Relaxed surfaces of Cu3POSe3 (Cm)

Miller indices refer to the conventional cell with roughly a = 8.2 Å, b = 7.5 Å, c = 6.4 Å, beta = 128.8°. A slab's termination, or an adsorbate's site, needn't be the most stable one. Unless it was free, the lattice is the bulk crystal's, which may come from another functional.

A (001) slab (9 Cu, 3 O, 3 P and 9 Se atoms), relaxed in r2SCAN with the first 10 atoms held:
24
Lattice="5.5463 0 0 -0.537 5.5203 0 0 0 28.9382" pbc="T T F"
Cu 1.831 0.532 12.003
Cu 4.657 3.646 12.003
Se 0.564 2.145 13.206
Se 2.929 4.751 13.206
Cu 5.481 0.059 14.01
P 1.937 3.275 14.633
O 2.85 2.446 15.539
Se 0.488 4.59 15.805
Cu 2.075 0.955 16.935
Cu 4.26 3.362 16.935
Cu 2.253 0.518 8.085
Se 0.492 1.924 8.241
Se 3.475 4.641 8.155
Cu 2.412 2.848 9.194
P 5.066 0.451 9.67
O -0.108 5.178 10.618
Se 3.618 1.736 10.882
Se 0.364 2.081 18.112
Se 2.945 4.914 18.183
Cu 2.41 2.764 19.122
P 4.928 0.559 19.49
O -0.178 5.172 20.22
Cu 1.964 0.554 20.567
Se 3.735 1.854 20.904

A (010) slab (9 Cu, 3 O, 3 P and 9 Se atoms), relaxed in r2SCAN with the first 10 atoms held:
24
Lattice="6.3532 0 0 -1.1762 6.378 0 0 0 25.1133" pbc="T T F"
Se 3.934 6.334 10.589
Se 1.346 3.145 10.797
Cu 5.45 2.285 10.932
Cu -0.029 0.177 12.557
Se 2.293 0.189 12.557
P 2.616 2.446 12.557
O 4.096 2.833 12.557
Cu 5.45 2.285 14.182
Se 1.346 3.145 14.316
Se 3.934 6.334 14.524
Se 3.979 6.335 7.029
Cu 1.998 6.002 8.09
Se 5.116 3.361 8.673
P 5.163 5.612 8.744
O 0.259 6.133 8.829
Cu 2.937 3.635 9.253
Cu 1.749 5.472 10.557
Cu 1.749 5.472 14.557
Cu 2.937 3.635 15.86
O 0.259 6.133 16.285
Se 5.116 3.361 16.44
P 5.163 5.612 16.37
Cu 1.998 6.002 17.023
Se 3.979 6.335 18.085

A (001) slab (9 Cu, 3 O, 3 P and 9 Se atoms), relaxed in r2SCAN with the first 10 atoms held:
24
Lattice="5.5463 0 0 -0.537 5.5203 0 0 0 28.3147" pbc="T T F"
Cu 2.516 2.75 11.379
P 5.056 0.445 12.003
O -0.115 5.137 12.909
Se 3.607 1.76 13.175
Cu 1.831 0.532 14.305
Cu 4.657 3.646 14.305
Se 0.564 2.145 15.509
Se 2.929 4.751 15.509
Cu 5.481 0.059 16.312
P 1.937 3.275 16.935
P 2.322 2.926 7.131
Se 0.691 4.405 7.591
O 2.962 2.345 8.364
Cu 1.988 0.173 9.417
Cu 5.03 3.525 9.417
Se 0.627 1.773 10.504
Se 3.305 4.725 10.504
O 2.855 2.442 17.764
Se 0.477 4.6 18.112
Cu 2.151 0.486 19.66
Cu 4.734 3.333 19.66
Cu 2.501 2.763 20.599
Se 0.481 1.714 20.695
Se 3.35 4.876 20.695

A (11-1) slab (9 Cu, 3 O, 3 P and 9 Se atoms), relaxed in r2SCAN with the first 8 atoms held:
24
Lattice="5.5463 0 0 -2.4281 5.6867 0 0 0 27.1953" pbc="T T F"
Cu 2.493 2.784 11.858
Se 4.509 1.675 12.177
Cu 2.781 0.081 12.537
Se 1.403 3.849 13.61
P -0.046 2.178 14.168
Se 1.327 0.379 14.437
Cu 3.178 4.219 15.238
O -0.959 2.551 15.337
Se -0.265 4.311 7.11
Cu -2.113 5.462 7.535
Cu 3.62 3.048 8.186
Se 4.429 0.922 8.773
P 0.55 4.894 9.206
Se 1.832 3.073 9.653
O -0.431 5.254 10.31
Cu 0.638 1.148 10.543
Cu 2.176 0.318 16.651
Se 1.673 4.764 17.035
Cu -0.098 3.639 18.132
Se 0.932 1.499 18.245
P 2.667 5.516 18.976
Cu 2.875 1.878 19.429
O 4.056 0.369 19.922
Se -1.63 3.896 19.858

A (110) slab (9 Cu, 3 O, 3 P and 9 Se atoms), relaxed in r2SCAN with the first 8 atoms held:
24
Lattice="5.5463 0 0 2.5812 5.6188 0 0 0 27.2317" pbc="T T F"
Cu 4.921 2.564 11.916
Se 3.831 4.614 11.925
Cu 3.025 0.575 12.462
Se 1.391 2.255 13.028
P 2.382 4.215 13.641
O 7.015 5.407 13.934
Cu 5.209 1.728 14.575
Se 3.755 3.503 15.315
Se 4.01 1.795 6.772
Cu 5.522 0.267 7.449
Cu 5.651 2.788 8.139
Se 4.502 4.928 8.096
P 2.81 1.39 8.67
O 1.824 2.511 8.981
Cu 2.879 4.979 9.802
Se 4.225 0.904 10.416
Se 0.712 1.512 16.706
Cu 4.539 5.162 16.768
Cu 2.201 3.353 17.099
Se 6.331 4.831 18.2
P 4.928 1.142 18.582
O 4.01 2.342 18.765
Cu 3.828 4.224 19.137
Se 0.712 0.605 20.203
